Relaxed point defects in ScSeBr (Pmmn)

Each is one defect in a periodic cell, named by the atoms that it adds and removes. Nearby atoms may have rearranged, and its site needn't be the most stable one. Unless it was free, the lattice is the bulk crystal's, which may come from another functional.

Se in place of one Sc atom (Br16Sc15Se17, charge -3), relaxed in r2SCAN+rVV10:
48
Lattice="-7.6404 0 7.8161 -7.6404 0 -7.8161 -7.6404 -10.7201 0" pbc="T T T"
Sc -10.504 -4.026 -6.853
Se -14.344 -9.367 -4.967
Br -8.593 -4.062 -4.989
Br -12.408 -3.993 -4.983
Br -16.845 -9.376 -4.702
Br -11.817 -9.365 -4.706
Br -10.451 -6.592 -2.882
Br -14.322 -6.539 -2.903
Br -10.537 -1.456 -2.882
Br -6.683 -1.484 -2.916
Sc -16.245 -6.686 -1.085
Sc -12.4 -6.684 -1.088
Sc -8.595 -1.388 -1.081
Sc -4.769 -1.39 -1.087
Se -16.217 -9.39 -0.992
Se -12.433 -9.39 -0.994
Sc -8.533 -6.795 -0.977
Sc -12.468 -1.266 -0.985
Se -20.008 -9.392 -0.887
Se -8.637 -9.393 -0.891
Se -16.25 -4.014 -0.915
Se -12.392 -4.014 -0.917
Se -8.606 -4.049 -0.912
Se -4.758 -4.049 -0.915
Se -18.112 -6.699 0.846
Se -14.322 -6.714 0.78
Se -10.53 -6.701 0.842
Se -10.476 -1.362 0.844
Se -2.889 -1.361 0.838
Se -6.681 -1.349 0.792
Sc -18.134 -9.393 0.914
Sc -14.326 -9.396 0.886
Sc -10.517 -9.393 0.9
Se -6.681 -6.675 0.869
Se -14.322 -1.394 0.854
Sc -6.681 -4.102 0.954
Sc -14.32 -3.959 0.95
Sc -10.502 -4.029 0.965
Br -16.135 -9.386 2.779
Br -12.511 -9.387 2.773
Br -12.41 -4.066 2.831
Br -8.596 -3.996 2.832
Br -14.318 -6.753 4.917
Br -10.551 -6.593 4.934
Br -10.465 -1.453 4.929
Br -6.681 -1.326 4.907
Sc -12.467 -6.795 6.843
Sc -8.535 -1.268 6.829

Se in place of one Sc atom (Br16Sc15Se17, charge -2, atomic moments summing to 0.7 μB), relaxed in r2SCAN+rVV10:
48
Lattice="-7.6404 0 7.8161 -7.6404 0 -7.8161 -7.6404 -10.7201 0" pbc="T T T"
Sc -10.504 -4.026 -6.831
Se -14.329 -9.416 -5.031
Br -8.598 -4.06 -4.967
Br -12.405 -3.996 -4.964
Br -16.818 -9.384 -4.723
Br -11.832 -9.381 -4.722
Br -14.324 -6.595 -2.945
Br -10.461 -6.604 -2.886
Br -6.682 -1.495 -2.927
Br -10.544 -1.449 -2.883
Sc -16.245 -6.673 -1.094
Sc -12.405 -6.672 -1.094
Sc -8.6 -1.39 -1.089
Sc -4.764 -1.39 -1.091
Se -16.201 -9.39 -1.005
Se -12.446 -9.389 -1.01
Sc -8.541 -6.796 -0.988
Sc -12.463 -1.261 -0.988
Se -20.011 -9.389 -0.883
Se -8.636 -9.39 -0.884
Se -16.241 -4.009 -0.895
Se -12.404 -4.009 -0.897
Se -8.603 -4.048 -0.893
Se -4.762 -4.046 -0.896
Se -18.109 -6.703 0.836
Se -14.325 -6.713 0.775
Se -10.534 -6.703 0.832
Se -10.473 -1.351 0.837
Se -2.892 -1.35 0.836
Se -6.682 -1.343 0.782
Sc -18.102 -9.387 0.875
Sc -14.321 -9.39 0.899
Sc -10.548 -9.387 0.87
Se -6.683 -6.661 0.875
Se -14.323 -1.387 0.885
Sc -6.681 -4.076 0.988
Sc -14.321 -3.981 0.989
Sc -10.503 -4.026 0.986
Br -16.146 -9.383 2.778
Br -12.498 -9.384 2.781
Br -12.406 -4.062 2.853
Br -8.6 -3.997 2.851
Br -14.32 -6.736 4.922
Br -10.547 -6.604 4.928
Br -10.461 -1.449 4.932
Br -6.683 -1.326 4.919
Sc -12.462 -6.795 6.832
Sc -8.542 -1.262 6.828

Sc in place of one Br atom (Br15Sc17Se16, charge +2, atomic moments summing to 1.4 μB), loosely relaxed in r2SCAN+rVV10:
48
Lattice="-7.6404 0 7.8161 -7.6404 0 -7.8161 -7.6404 -10.7201 0" pbc="T T T"
Sc -14.218 -9.502 -6.819
Sc -10.48 -3.984 -6.706
Br -12.407 -9.393 -4.883
Br -12.407 -4.005 -4.882
Br -8.552 -4.033 -4.901
Br -16.162 -9.365 -4.846
Br -10.456 -6.7 -2.888
Br -6.659 -1.353 -2.898
Br -10.47 -1.319 -2.914
Sc -12.369 -1.371 -1.08
Sc -8.567 -1.339 -1.073
Sc -4.73 -1.312 -1.078
Sc -8.523 -6.7 -1.026
Se -19.999 -9.366 -0.865
Se -12.438 -9.366 -0.925
Sc -12.159 -6.701 -0.926
Se -12.438 -4.036 -0.923
Se -4.717 -4.037 -0.864
Se -8.556 -9.381 -0.813
Se -16.214 -9.339 -0.848
Se -16.214 -4.062 -0.844
Se -8.555 -4.019 -0.814
Sc -16.378 -6.701 -0.73
Se -14.252 -6.7 0.794
Se -14.291 -1.372 0.853
Se -10.465 -1.329 0.859
Se -6.651 -1.307 0.852
Se -2.825 -1.346 0.862
Sc -10.557 -9.44 0.979
Se -18.23 -6.699 0.997
Se -10.485 -6.699 0.986
Se -6.65 -6.7 1.025
Sc -10.554 -3.957 0.98
Sc -6.577 -3.897 0.996
Sc -18.12 -9.411 1.107
Sc -14.299 -9.36 1.066
Sc -14.298 -4.041 1.069
Sc -8.66 -6.698 2.748
Br -16.192 -9.371 2.912
Br -12.374 -9.352 2.899
Br -12.374 -4.044 2.9
Br -8.519 -4.032 2.97
Br -14.278 -6.704 4.922
Br -10.349 -6.697 4.933
Br -10.467 -1.369 4.906
Br -6.662 -1.327 4.92
Sc -8.566 -1.343 6.747
Sc -12.505 -6.701 6.841

Sc in place of one Br atom (Br15Sc17Se16, charge +4), loosely relaxed in r2SCAN+rVV10:
48
Lattice="-7.6404 0 7.8161 -7.6404 0 -7.8161 -7.6404 -10.7201 0" pbc="T T T"
Sc -14.207 -9.518 -6.835
Sc -10.473 -4.001 -6.67
Br -12.432 -9.371 -4.883
Br -12.432 -4.031 -4.884
Br -8.561 -4.016 -4.86
Br -16.168 -9.318 -4.842
Br -10.542 -6.701 -2.86
Br -10.47 -1.314 -2.939
Br -6.657 -1.305 -2.942
Sc -8.538 -6.701 -1.177
Sc -12.386 -1.335 -1.143
Sc -8.56 -1.327 -1.119
Sc -4.745 -1.345 -1.144
Se -19.983 -9.347 -0.871
Se -12.417 -9.338 -0.879
Sc -12.272 -6.7 -0.901
Se -12.419 -4.061 -0.878
Se -4.701 -4.051 -0.87
Se -8.57 -9.369 -0.812
Se -16.201 -9.325 -0.813
Se -16.202 -4.075 -0.814
Se -8.57 -4.03 -0.81
Sc -16.341 -6.7 -0.669
Se -14.288 -1.368 0.818
Se -2.836 -1.374 0.826
Se -10.473 -1.305 0.823
Se -6.647 -1.311 0.814
Se -14.234 -6.7 0.872
Sc -10.558 -9.548 0.998
Se -18.25 -6.7 1.018
Se -10.437 -6.698 0.962
Se -6.726 -6.7 0.973
Sc -6.567 -3.879 0.981
Sc -10.56 -3.849 0.995
Sc -18.115 -9.399 1.146
Sc -14.307 -9.386 1.124
Sc -14.311 -4.014 1.124
Sc -8.659 -6.697 2.768
Br -12.348 -9.368 2.915
Br -12.351 -4.031 2.913
Br -16.2 -9.385 2.954
Br -8.527 -4.079 2.974
Br -14.224 -6.7 4.936
Br -10.28 -6.699 4.943
Br -10.465 -1.375 4.879
Br -6.662 -1.384 4.878
Sc -8.561 -1.355 6.704
Sc -12.432 -6.7 6.851

Sc in place of one Br atom (Br15Sc17Se16, charge -2), loosely relaxed in r2SCAN+rVV10:
48
Lattice="-7.6404 0 7.8161 -7.6404 0 -7.8161 -7.6404 -10.7201 0" pbc="T T T"
Sc -14.251 -9.373 -6.866
Sc -10.498 -3.984 -6.797
Br -8.555 -4.078 -4.959
Br -12.395 -9.394 -4.917
Br -12.403 -4.002 -4.922
Br -16.17 -9.406 -4.848
Br -10.428 -6.704 -2.854
Br -10.475 -1.359 -2.851
Br -6.653 -1.364 -2.855
Se -12.431 -9.368 -0.961
Se -12.432 -4.041 -0.963
Sc -12.387 -1.351 -0.961
Sc -8.568 -1.367 -0.984
Sc -4.747 -1.336 -0.965
Se -19.975 -9.385 -0.936
Se -8.555 -9.386 -0.889
Se -16.205 -9.347 -0.921
Sc -12.11 -6.703 -0.876
Se -16.207 -4.056 -0.904
Se -8.551 -4.017 -0.914
Se -4.693 -4.02 -0.935
Sc -16.406 -6.707 -0.762
Sc -8.531 -6.694 -0.847
Se -14.273 -6.697 0.771
Sc -10.505 -9.36 0.948
Sc -10.495 -4.031 0.931
Sc -6.616 -4.022 0.932
Se -14.308 -1.352 0.932
Se -10.466 -1.338 0.931
Se -6.666 -1.323 0.928
Se -2.82 -1.336 0.936
Sc -18.134 -9.414 1.005
Sc -14.29 -9.391 0.981
Se -18.223 -6.699 1.006
Sc -14.281 -4.009 0.992
Se -10.518 -6.699 1.06
Se -6.597 -6.696 1.098
Sc -8.612 -6.702 2.708
Br -16.196 -9.336 2.849
Br -12.395 -9.355 2.862
Br -12.385 -4.049 2.86
Br -8.529 -3.996 2.953
Br -10.354 -6.67 4.908
Br -14.316 -6.714 4.965
Br -10.463 -1.319 4.972
Br -6.663 -1.314 4.97
Sc -8.562 -1.314 6.843
Sc -12.574 -6.702 6.917

Sc in place of one Br atom (Br15Sc17Se16, charge +3, atomic moments summing to 0.7 μB), loosely relaxed in r2SCAN+rVV10:
48
Lattice="-7.6404 0 7.8161 -7.6404 0 -7.8161 -7.6404 -10.7201 0" pbc="T T T"
Sc -14.219 -9.511 -6.82
Sc -10.476 -3.968 -6.689
Br -12.422 -9.38 -4.882
Br -12.419 -4.015 -4.886
Br -8.555 -4.028 -4.878
Br -16.164 -9.361 -4.846
Br -10.515 -6.697 -2.874
Br -10.474 -1.315 -2.924
Br -6.662 -1.349 -2.919
Sc -8.536 -6.705 -1.159
Sc -12.375 -1.366 -1.102
Sc -8.566 -1.339 -1.097
Sc -4.737 -1.315 -1.107
Se -19.992 -9.351 -0.859
Se -12.442 -9.359 -0.914
Sc -12.234 -6.699 -0.895
Se -4.712 -4.05 -0.861
Se -12.44 -4.039 -0.904
Se -8.557 -9.367 -0.829
Se -16.211 -9.331 -0.829
Se -16.208 -4.07 -0.83
Se -8.558 -4.034 -0.824
Sc -16.348 -6.702 -0.677
Se -14.295 -1.367 0.841
Se -10.467 -1.333 0.842
Se -6.651 -1.314 0.837
Se -2.828 -1.344 0.838
Se -14.24 -6.7 0.857
Se -10.439 -6.699 0.937
Sc -10.551 -9.455 0.977
Se -18.239 -6.699 1.019
Se -6.719 -6.701 0.968
Sc -10.548 -3.944 0.988
Sc -6.581 -3.89 0.993
Sc -18.116 -9.428 1.129
Sc -14.299 -9.384 1.092
Sc -14.304 -4.017 1.094
Sc -8.686 -6.699 2.773
Br -16.193 -9.371 2.935
Br -12.354 -9.35 2.901
Br -12.359 -4.045 2.904
Br -8.515 -4.038 2.975
Br -14.221 -6.7 4.944
Br -10.469 -1.375 4.891
Br -6.659 -1.33 4.899
Br -10.316 -6.698 4.958
Sc -8.564 -1.349 6.718
Sc -12.434 -6.701 6.869

Sc in place of one Br atom (Br15Sc17Se16, charge +1, atomic moments summing to 2.1 μB), loosely relaxed in r2SCAN+rVV10:
48
Lattice="-7.6404 0 7.8161 -7.6404 0 -7.8161 -7.6404 -10.7201 0" pbc="T T T"
Sc -14.217 -9.437 -6.842
Sc -10.487 -3.986 -6.733
Br -16.175 -9.387 -4.851
Br -12.407 -9.384 -4.891
Br -12.408 -4.01 -4.894
Br -8.554 -4.049 -4.922
Br -10.452 -6.702 -2.881
Br -6.655 -1.353 -2.889
Br -10.47 -1.35 -2.891
Sc -8.564 -1.344 -1.053
Sc -8.534 -6.699 -0.984
Sc -12.381 -1.342 -1.041
Sc -4.743 -1.34 -1.043
Se -19.97 -9.378 -0.896
Se -12.427 -9.367 -0.925
Se -16.211 -9.341 -0.861
Sc -12.154 -6.7 -0.918
Se -16.212 -4.058 -0.857
Se -12.428 -4.035 -0.925
Se -4.691 -4.024 -0.894
Se -8.56 -9.381 -0.83
Se -8.558 -4.019 -0.838
Sc -16.386 -6.702 -0.738
Se -14.258 -6.699 0.782
Se -14.303 -1.359 0.872
Se -10.462 -1.334 0.882
Se -6.663 -1.319 0.871
Se -2.822 -1.346 0.883
Sc -14.293 -9.381 1.045
Sc -10.544 -9.432 0.98
Se -18.226 -6.7 1.003
Se -10.496 -6.7 1.006
Se -6.645 -6.699 1.037
Sc -14.292 -4.017 1.049
Sc -10.54 -3.967 0.974
Sc -6.58 -3.962 0.971
Sc -18.128 -9.414 1.08
Sc -8.632 -6.7 2.726
Br -16.193 -9.358 2.891
Br -12.382 -9.355 2.894
Br -12.38 -4.042 2.892
Br -8.532 -4.012 2.962
Br -14.289 -6.705 4.937
Br -10.337 -6.691 4.929
Br -10.466 -1.334 4.928
Br -6.659 -1.329 4.932
Sc -8.562 -1.337 6.768
Sc -12.539 -6.702 6.877

Sc in place of one Br atom (Br15Sc17Se16, charge -1, atomic moments summing to 0.7 μB), relaxed in r2SCAN+rVV10:
48
Lattice="-7.6404 0 7.8161 -7.6404 0 -7.8161 -7.6404 -10.7201 0" pbc="T T T"
Sc -14.249 -9.388 -6.86
Sc -10.487 -3.97 -6.778
Br -12.401 -9.39 -4.923
Br -8.554 -4.074 -4.94
Br -12.409 -4.006 -4.926
Br -16.179 -9.399 -4.828
Br -10.45 -6.706 -2.866
Br -10.47 -1.36 -2.865
Br -6.658 -1.369 -2.863
Sc -12.385 -1.351 -0.981
Sc -8.57 -1.359 -1
Sc -4.746 -1.337 -0.985
Se -19.976 -9.384 -0.913
Se -12.429 -9.367 -0.946
Se -8.554 -9.379 -0.883
Se -16.203 -9.34 -0.911
Sc -12.139 -6.703 -0.888
Sc -8.545 -6.693 -0.914
Se -16.207 -4.061 -0.894
Se -12.43 -4.041 -0.948
Se -8.552 -4.021 -0.904
Se -4.694 -4.023 -0.912
Sc -16.411 -6.706 -0.721
Se -14.266 -6.698 0.781
Sc -10.501 -4.024 0.938
Sc -6.617 -4.008 0.943
Se -14.307 -1.349 0.919
Se -10.466 -1.345 0.925
Se -6.665 -1.328 0.916
Se -2.822 -1.331 0.926
Sc -18.123 -9.43 1.024
Sc -14.292 -9.402 0.998
Sc -10.509 -9.369 0.952
Se -18.24 -6.699 1.032
Se -10.51 -6.698 1.03
Sc -14.284 -4 1.009
Se -6.619 -6.698 1.052
Sc -8.624 -6.704 2.69
Br -12.383 -9.355 2.864
Br -16.193 -9.336 2.869
Br -12.374 -4.043 2.863
Br -8.538 -4.004 2.977
Br -10.312 -6.672 4.903
Br -14.297 -6.709 4.972
Br -10.461 -1.318 4.957
Br -6.666 -1.309 4.959
Sc -8.565 -1.321 6.822
Sc -12.535 -6.704 6.901

Sc in place of one Se atom (Br16Sc17Se15, charge +1), loosely relaxed in r2SCAN+rVV10:
48
Lattice="-7.6404 0 7.8161 -7.6404 0 -7.8161 -7.6404 -10.7201 0" pbc="T T T"
Sc -14.323 -9.516 -7.059
Sc -10.48 -4.016 -6.839
Sc -14.344 -6.71 -5.51
Br -16.061 -8.947 -5.044
Br -12.595 -8.929 -5.045
Br -12.585 -4.48 -5.028
Br -8.626 -4.017 -4.948
Br -10.504 -1.341 -2.948
Br -6.684 -1.27 -2.946
Br -14.323 -6.698 -2.791
Br -10.424 -6.697 -2.823
Sc -12.406 -1.348 -1.098
Sc -8.596 -1.333 -1.098
Sc -4.772 -1.331 -1.096
Se -19.992 -9.389 -0.968
Se -8.66 -9.389 -0.963
Sc -16.356 -6.708 -0.982
Sc -12.288 -6.709 -0.979
Sc -8.431 -6.693 -0.962
Se -16.228 -9.364 -0.879
Se -12.421 -9.364 -0.887
Se -16.226 -4.032 -0.883
Se -12.423 -4.033 -0.885
Se -8.65 -4.005 -0.937
Se -4.721 -4.004 -0.939
Se -14.323 -6.705 0.827
Sc -6.685 -3.879 0.807
Se -14.325 -1.378 0.832
Se -6.685 -1.305 0.834
Se -18.217 -6.701 0.88
Se -10.425 -6.699 0.885
Se -10.508 -1.339 0.859
Se -2.859 -1.342 0.858
Sc -18.129 -9.381 0.972
Sc -10.527 -9.381 0.973
Sc -14.324 -4.052 1.046
Sc -10.531 -4.014 0.978
Sc -14.319 -9.35 1.052
Br -8.429 -4.464 2.793
Br -16.269 -9.373 2.862
Br -12.379 -9.376 2.873
Br -12.384 -4.015 2.871
Br -14.322 -6.693 4.904
Br -6.682 -1.428 4.87
Br -10.508 -1.341 4.869
Br -10.582 -6.696 4.988
Sc -8.601 -1.345 6.718
Sc -12.568 -6.692 6.849

Sc in place of one Se atom (Br16Sc17Se15, charge +3), loosely relaxed in r2SCAN+rVV10:
48
Lattice="-7.6404 0 7.8161 -7.6404 0 -7.8161 -7.6404 -10.7201 0" pbc="T T T"
Sc -14.23 -9.474 -6.843
Sc -10.473 -4.03 -6.759
Br -16.182 -9.353 -4.896
Br -12.439 -9.241 -4.946
Br -12.435 -4.155 -4.95
Br -8.592 -4.027 -4.905
Br -14.331 -6.694 -2.952
Br -10.475 -1.336 -2.942
Br -6.667 -1.316 -2.945
Br -10.5 -6.698 -2.833
Sc -8.557 -6.701 -1.086
Sc -8.567 -1.351 -1.1
Sc -12.391 -1.334 -1.138
Sc -4.751 -1.344 -1.14
Sc -12.341 -6.7 -0.97
Se -16.214 -9.366 -0.85
Se -12.423 -9.356 -0.881
Se -20.034 -9.34 -0.893
Sc -16.19 -6.703 -0.908
Se -4.75 -4.061 -0.895
Se -16.212 -4.039 -0.853
Se -12.424 -4.041 -0.879
Se -8.569 -9.354 -0.813
Se -8.569 -4.048 -0.81
Se -18.195 -6.698 0.826
Se -2.851 -1.364 0.822
Se -14.297 -1.334 0.822
Se -10.493 -1.312 0.824
Se -6.654 -1.341 0.822
Se -14.267 -6.699 0.886
Sc -10.569 -9.498 0.981
Se -10.404 -6.698 0.966
Sc -10.571 -3.898 0.981
Sc -6.585 -3.918 0.97
Sc -18.118 -9.367 1.061
Sc -14.324 -9.388 1.093
Sc -14.325 -4.007 1.094
Br -16.232 -9.373 2.911
Br -12.377 -9.387 2.901
Sc -8.547 -6.696 2.875
Br -12.377 -4.016 2.902
Br -8.539 -4.042 2.92
Br -10.433 -6.709 4.839
Br -14.305 -6.699 4.936
Br -6.668 -1.373 4.871
Br -10.479 -1.344 4.872
Sc -12.391 -6.702 6.708
Sc -8.568 -1.333 6.714

Sc in place of one Se atom (Br16Sc17Se15, charge +5), relaxed in r2SCAN+rVV10:
48
Lattice="-7.6404 0 7.8161 -7.6404 0 -7.8161 -7.6404 -10.7201 0" pbc="T T T"
Sc -14.427 -9.641 -7.001
Sc -10.403 -4.064 -6.681
Br -16.117 -9.417 -4.881
Br -12.356 -4.099 -4.878
Br -8.507 -4.082 -4.862
Br -14.324 -6.771 -2.968
Br -6.595 -1.366 -2.977
Br -10.518 -6.745 -2.929
Br -10.424 -1.37 -2.95
Sc -8.605 -6.713 -1.252
Sc -8.502 -1.423 -1.158
Sc -4.687 -1.397 -1.168
Sc -12.33 -1.401 -1.148
Se -8.59 -9.416 -0.954
Sc -12.344 -6.736 -0.992
Se -16.071 -9.41 -0.924
Se -12.361 -9.4 -0.888
Sc -16.107 -6.733 -0.854
Se -12.355 -4.094 -0.864
Se -16.16 -4.115 -0.825
Se -8.468 -4.107 -0.773
Se -4.689 -4.116 -0.831
Se -19.981 -9.397 -0.72
Se -14.259 -1.415 0.825
Se -10.421 -1.355 0.819
Se -2.784 -1.416 0.789
Se -6.595 -1.329 0.801
Sc -17.837 -9.453 0.93
Se -18.101 -6.786 0.91
Se -10.334 -6.754 0.926
Se -14.18 -6.745 0.924
Sc -10.53 -9.566 0.974
Sc -10.51 -3.943 1.009
Sc -14.219 -9.409 1.114
Br -6.597 -6.81 1.076
Sc -14.253 -4.077 1.13
Sc -6.504 -3.828 1.057
Br -16.17 -9.428 2.916
Br -12.293 -9.442 2.908
Br -12.307 -4.07 2.919
Sc -8.647 -6.743 2.97
Br -8.51 -4.11 2.985
Br -10.434 -1.401 4.824
Br -10.405 -6.801 4.885
Br -6.601 -1.403 4.862
Br -14.19 -6.775 4.99
Sc -8.543 -1.463 6.641
Sc -12.275 -6.735 6.787

Sc in place of one Se atom (Br16Sc17Se15, charge +2, atomic moments summing to 0.7 μB), relaxed in r2SCAN+rVV10:
48
Lattice="-7.6404 0 7.8161 -7.6404 0 -7.8161 -7.6404 -10.7201 0" pbc="T T T"
Sc -14.322 -9.511 -7.017
Sc -10.477 -4.013 -6.829
Sc -14.341 -6.707 -5.43
Br -16.069 -8.938 -5.022
Br -12.585 -8.921 -5.025
Br -12.584 -4.481 -5.025
Br -8.635 -4.017 -4.937
Br -10.502 -1.342 -2.951
Br -6.685 -1.256 -2.952
Br -10.489 -6.7 -2.875
Br -14.323 -6.684 -2.749
Sc -8.542 -6.699 -1.095
Sc -12.411 -1.354 -1.113
Sc -8.596 -1.328 -1.112
Sc -4.775 -1.327 -1.112
Sc -16.337 -6.706 -0.956
Sc -12.308 -6.704 -0.953
Se -20.016 -9.379 -0.948
Se -16.226 -9.367 -0.867
Se -12.423 -9.365 -0.87
Se -8.633 -9.381 -0.944
Se -16.226 -4.035 -0.866
Se -12.422 -4.035 -0.868
Se -8.634 -4.02 -0.938
Se -4.737 -4.019 -0.94
Sc -6.685 -3.886 0.81
Se -14.325 -1.364 0.831
Se -10.505 -1.337 0.843
Se -6.685 -1.312 0.835
Se -2.863 -1.339 0.841
Se -18.232 -6.699 0.855
Se -14.324 -6.7 0.858
Se -10.41 -6.699 0.859
Sc -18.121 -9.385 0.985
Sc -10.531 -9.386 0.986
Sc -10.535 -4.01 0.988
Sc -14.323 -9.349 1.081
Sc -14.322 -4.045 1.076
Br -8.43 -4.467 2.795
Br -16.278 -9.381 2.879
Br -12.372 -9.382 2.883
Br -12.374 -4.017 2.884
Br -14.323 -6.694 4.883
Br -10.517 -6.7 4.937
Br -6.682 -1.435 4.863
Br -10.508 -1.342 4.866
Sc -12.461 -6.697 6.719
Sc -8.597 -1.354 6.701

Sc in place of one Se atom (Br16Sc17Se15, charge +4, atomic moments summing to 0.7 μB), relaxed in r2SCAN+rVV10:
48
Lattice="-7.6404 0 7.8161 -7.6404 0 -7.8161 -7.6404 -10.7201 0" pbc="T T T"
Sc -14.409 -9.646 -6.984
Sc -10.398 -4.09 -6.712
Br -16.12 -9.449 -4.902
Br -12.338 -4.101 -4.894
Br -8.516 -4.07 -4.879
Br -14.228 -6.767 -2.952
Br -6.591 -1.386 -2.96
Br -10.476 -6.744 -2.921
Br -10.431 -1.377 -2.933
Sc -8.619 -6.716 -1.171
Sc -12.333 -1.395 -1.119
Sc -8.503 -1.427 -1.14
Sc -4.685 -1.395 -1.138
Sc -16.127 -6.729 -0.981
Sc -12.311 -6.734 -0.977
Se -16.067 -9.422 -0.944
Se -12.36 -9.406 -0.902
Se -8.582 -9.416 -0.92
Se -16.159 -4.095 -0.851
Se -12.363 -4.076 -0.867
Se -8.468 -4.101 -0.76
Se -4.697 -4.104 -0.829
Se -19.986 -9.401 -0.726
Se -14.264 -1.428 0.84
Se -10.418 -1.355 0.829
Se -2.786 -1.42 0.807
Se -6.597 -1.33 0.816
Sc -17.84 -9.429 0.904
Se -18.078 -6.788 0.896
Se -14.227 -6.75 0.893
Sc -10.549 -9.546 0.982
Se -10.363 -6.757 0.954
Sc -10.517 -3.964 1.006
Sc -14.208 -9.386 1.089
Br -6.581 -6.815 1.052
Sc -14.26 -4.11 1.112
Sc -6.508 -3.833 1.062
Br -16.169 -9.437 2.886
Br -12.311 -9.447 2.917
Br -12.322 -4.056 2.913
Sc -8.587 -6.737 3.022
Br -8.521 -4.067 2.969
Br -10.438 -1.398 4.84
Br -10.469 -6.814 4.853
Br -6.602 -1.396 4.883
Br -14.232 -6.771 5.007
Sc -8.548 -1.453 6.666
Sc -12.253 -6.737 6.754

Br in place of one Se atom (Br33Sc32Se31, charge +1), loosely relaxed in r2SCAN+rVV10:
96
Lattice="15.2807 0 0 7.6404 -10.7201 -7.8161 7.6404 10.7201 -7.8161" pbc="T T T"
Sc 20.06 1.33 -14.58
Sc 23.876 1.331 -14.577
Sc 27.691 1.33 -14.58
Sc 16.235 1.178 -14.543
Br 21.962 1.348 -12.731
Br 25.79 1.348 -12.729
Br 14.335 1.373 -12.722
Br 18.136 1.372 -12.722
Br 16.237 -6.7 -10.732
Br 23.877 -6.7 -10.676
Br 12.419 -1.355 -10.728
Br 20.054 -1.356 -10.729
Br 16.236 -1.343 -10.715
Br 23.877 -1.343 -10.723
Br 12.421 4.021 -10.721
Br 16.236 4.02 -10.714
Br 20.051 4.02 -10.722
Br 23.877 4.02 -10.722
Sc 10.604 -6.7 -8.94
Sc 14.364 -6.699 -8.854
Sc 18.109 -6.699 -8.853
Sc 21.871 -6.699 -8.94
Sc 10.522 -1.33 -8.891
Sc 14.328 -1.335 -8.868
Sc 18.146 -1.335 -8.868
Sc 21.952 -1.33 -8.892
Sc 10.512 4.021 -8.883
Sc 14.327 4.021 -8.865
Sc 18.146 4.021 -8.865
Sc 21.96 4.021 -8.883
Se 14.322 -9.376 -8.67
Se 18.149 -9.376 -8.67
Se 14.322 -4.022 -8.67
Se 18.149 -4.022 -8.67
Se 10.5 1.339 -8.669
Se 14.325 1.34 -8.669
Se 18.145 1.34 -8.669
Se 21.97 1.339 -8.669
Se 10.5 6.702 -8.669
Se 14.325 6.703 -8.668
Se 18.145 6.703 -8.668
Se 21.97 6.703 -8.668
Se 10.478 -9.364 -8.647
Se 21.993 -9.364 -8.647
Se 10.478 -4.035 -8.647
Se 21.993 -4.034 -8.647
Se 12.406 -6.7 -6.981
Se 20.068 -6.7 -6.981
Se 8.596 -1.293 -6.966
Se 12.409 -1.342 -6.965
Se 16.237 -1.341 -6.962
Se 20.065 -1.342 -6.965
Se 8.596 4.02 -6.968
Se 12.412 4.02 -6.964
Se 16.237 4.019 -6.959
Se 20.062 4.02 -6.964
Se 8.596 9.333 -6.965
Se 12.409 9.382 -6.965
Se 16.237 9.38 -6.962
Se 20.065 9.382 -6.965
Br 8.597 -6.7 -6.903
Se 16.237 -6.701 -6.937
Sc 12.42 -4.01 -6.764
Sc 16.236 -4.012 -6.761
Sc 20.051 -4.01 -6.764
Sc 12.417 1.343 -6.763
Sc 16.235 1.342 -6.76
Sc 20.054 1.343 -6.763
Sc 8.595 1.38 -6.753
Sc 8.595 6.661 -6.753
Sc 12.417 6.697 -6.762
Sc 16.235 6.696 -6.76
Sc 20.053 6.697 -6.762
Sc 8.595 -3.858 -6.727
Br 6.694 -4.051 -4.906
Br 10.497 -4.05 -4.906
Br 14.322 -4.027 -4.914
Br 18.15 -4.026 -4.914
Br 6.684 1.341 -4.911
Br 10.507 1.342 -4.911
Br 14.323 1.34 -4.912
Br 18.148 1.341 -4.911
Br 6.684 6.7 -4.911
Br 10.507 6.699 -4.911
Br 14.323 6.701 -4.911
Br 18.148 6.701 -4.911
Br 4.778 -1.325 -2.912
Br 8.597 -1.336 -2.898
Br 12.413 -1.325 -2.912
Br 16.237 -1.336 -2.907
Br 4.813 4.02 -2.934
Br 12.38 4.02 -2.933
Sc 2.881 -1.349 -1.075
Sc 6.688 -1.343 -1.052
Sc 10.505 -1.342 -1.051
Sc 14.311 -1.349 -1.076
